Relaxed structures from a DFT study of the aqueous equilibrium [MnF3(H2O)3] + F⁻ ⇌ [MnF4(H2O)2]⁻ + H2O

They can include metastable forms and fragments. Learned potentials proposed many of the starting structures.

A dissolved species (4 F, 4 H, 1 Mn and 2 O atoms, charge -1, quintet), relaxed in B3LYP-D4 in a continuum of water:
11
pbc="F F F"
Mn 0.015 -0.078 0.005
F 0.963 -1.552 0.617
F -1.069 -1.194 -1.008
F -0.903 1.4 -0.645
F 1.068 1.035 1.053
O 1.532 0.08 -1.781
O -1.472 -0.272 1.814
H 2.452 -0.052 -1.501
H 1.526 0.956 -2.199
H -1.914 0.568 2.018
H -2.197 -0.891 1.628

A dissolved species (4 F, 2 H, 1 Mn and 1 O atoms, charge -1, quintet), relaxed in B3LYP-D4 in a continuum of water:
8
pbc="F F F"
Mn -0.707 -0.273 -0.448
F -0.513 -1.957 0.283
F -1.189 1.258 -1.357
F 0.317 -0.795 -1.887
F -1.877 0.17 0.905
O 1.037 0.677 0.607
H 1.028 0.572 1.573
H 1.905 0.347 0.324

A dissolved species (4 F, 2 H, 1 Mn and 1 O atoms, charge -1, quintet), relaxed in B3LYP-D4 in a continuum of water:
8
pbc="F F F"
Mn 0.005 0.723 0.501
F 0.906 1.885 -0.612
F -0.925 -0.187 1.809
F -1.592 1.258 -0.249
F 1.579 0.366 1.392
O 0.252 -1.05 -0.863
H -0.411 -1.091 -1.571
H 0.186 -1.905 -0.406

A dissolved species (4 F, 2 H, 1 Mn and 1 O atoms, charge -1, quintet), relaxed in B3LYP-D4 in a continuum of water:
8
pbc="F F F"
Mn -0.409 0.671 -0.395
F -1.426 -0.498 -1.395
F 0.88 0.662 -1.713
F -1.834 0.908 0.75
F 0.506 2.013 0.475
O 0.553 -0.932 0.857
H 1.514 -0.998 0.734
H 0.215 -1.827 0.687

A dissolved species (4 F, 4 H, 1 Mn and 2 O atoms, charge -1, quintet), relaxed in B3LYP-D4 in a continuum of water:
11
pbc="F F F"
Mn -0.213 0.353 -0.838
F -1.745 0.04 -1.99
F 0.686 -1.102 -1.48
F 0.822 1.58 -1.919
F -1.06 1.697 0.06
O 1.426 0.514 0.729
O -1.123 -1.032 0.672
H 2.037 -0.239 0.673
H -1.398 -0.569 1.48
H -0.519 -1.731 0.974
H 1.087 0.49 1.639

A dissolved species (4 F and 1 Mn atoms, charge -1, quintet), relaxed in B3LYP-D4 in a continuum of water:
5
pbc="F F F"
Mn 0 0 0
F 1.634 -0.539 0.613
F -0.332 0.823 1.595
F -1.635 0.535 -0.611
F 0.333 -0.819 -1.596

A dissolved species (4 F, 4 H, 1 Mn and 2 O atoms, charge -1, quintet), relaxed in B3LYP-D4 in a continuum of water:
11
pbc="F F F"
Mn 0.441 -0.81 0.175
F 0.233 -1.987 1.684
F -0.924 -1.601 -0.744
F 1.671 0.228 1.039
F 1.811 -1.757 -0.841
O -1.15 0.539 1.119
O 0.425 0.76 -1.403
H -0.816 1.432 1.303
H -1.919 0.674 0.543
H -0.447 0.886 -1.811
H 0.675 1.636 -1.064

A dissolved species with 12 outer waters (4 F, 28 H, 1 Mn and 14 O atoms, charge -1, quintet), relaxed in B3LYP-D4 in a continuum of water:
47
pbc="F F F"
Mn 0.511 -0.726 -1.022
F 1.46 -2.042 -0.127
F 0.065 -1.94 -2.353
F -0.406 0.607 -1.975
F 0.887 0.529 0.348
O 2.415 -0.085 -2.055
O -1.317 -1.269 0.201
H 3.2 -0.388 -1.534
H 2.498 0.903 -2.053
H -1.912 -0.502 0.402
H -1.901 -1.997 -0.131
O -3.114 0.658 -1.963
H -2.135 0.731 -1.986
H -3.31 0.647 -1.008
O 2.679 2.651 -1.944
H 1.747 2.971 -1.841
H 3.101 2.837 -1.092
O 4.532 -0.756 -0.425
H 4.192 -0.246 0.35
H 5.35 -0.307 -0.685
O 0.009 3.271 -1.772
H -0.196 2.332 -1.973
H -0.226 3.328 -0.822
O -0.693 2.619 0.871
H -0.062 1.87 0.761
H -0.453 3.044 1.708
O -2.613 -0.026 3.571
H -2.283 0.683 4.143
H -1.839 -0.625 3.426
O -2.891 -3.274 -0.772
H -2.916 -2.866 -1.674
H -3.802 -3.222 -0.444
O -2.858 0.86 0.95
H -2.881 0.584 1.898
H -2.177 1.57 0.927
O 3.231 0.554 1.621
H 2.369 0.664 1.156
H 3.481 1.435 1.937
O -2.58 -1.886 -3.098
H -2.883 -1.019 -2.746
H -1.611 -1.878 -2.939
O -0.681 -1.822 2.843
H -0.875 -1.697 1.884
H 0.3 -1.782 2.889
O 2.109 -1.911 2.499
H 2.57 -1.049 2.508
H 1.907 -2.033 1.544

A dissolved species with 12 outer waters (4 F, 28 H, 1 Mn and 14 O atoms, charge -1, quintet), relaxed in B3LYP-D4 in a continuum of water:
47
pbc="F F F"
Mn -0.863 -0.218 0.386
F -0.235 -1.937 0.618
F -1.752 -0.696 -1.2
F -1.489 1.536 0.155
F -0.048 0.326 1.99
O 0.984 0.149 -0.885
O -2.723 -0.751 1.57
H 1.836 0.159 -0.38
H 0.982 0.983 -1.424
H -3.429 -0.111 1.327
H -3.073 -1.651 1.342
O 2.263 -2.095 1.798
H 1.995 -1.81 2.699
H 1.411 -2.115 1.314
O -1.111 0.584 -3.544
H -0.386 -0.059 -3.697
H -1.495 0.248 -2.707
O -4.169 1.472 0.68
H -4.682 1.32 -0.129
H -3.262 1.672 0.368
O 1.063 -0.977 4.08
H 0.599 -0.454 3.391
H 1.603 -0.332 4.562
O 1.813 2.298 1.877
H 1.109 1.631 2.025
H 1.416 2.879 1.193
O 0.833 2.332 -2.5
H 0.036 1.922 -2.906
H 0.513 2.95 -1.809
O -2.439 -3.257 -1.585
H -2.169 -2.312 -1.529
H -3.059 -3.3 -2.329
O 0.199 3.601 -0.096
H -0.223 4.456 0.075
H -0.497 2.923 0.063
O 3.228 0.221 0.66
H 2.961 -0.594 1.155
H 2.855 0.984 1.162
O -3.548 -3.266 0.923
H -3.228 -3.345 -0.011
H -4.511 -3.362 0.871
O 0.954 -1.356 -3.241
H 1.808 -1.231 -3.681
H 1.058 -0.925 -2.361
O 5.924 0.479 0.172
H 5.992 0.646 -0.78
H 4.955 0.385 0.34
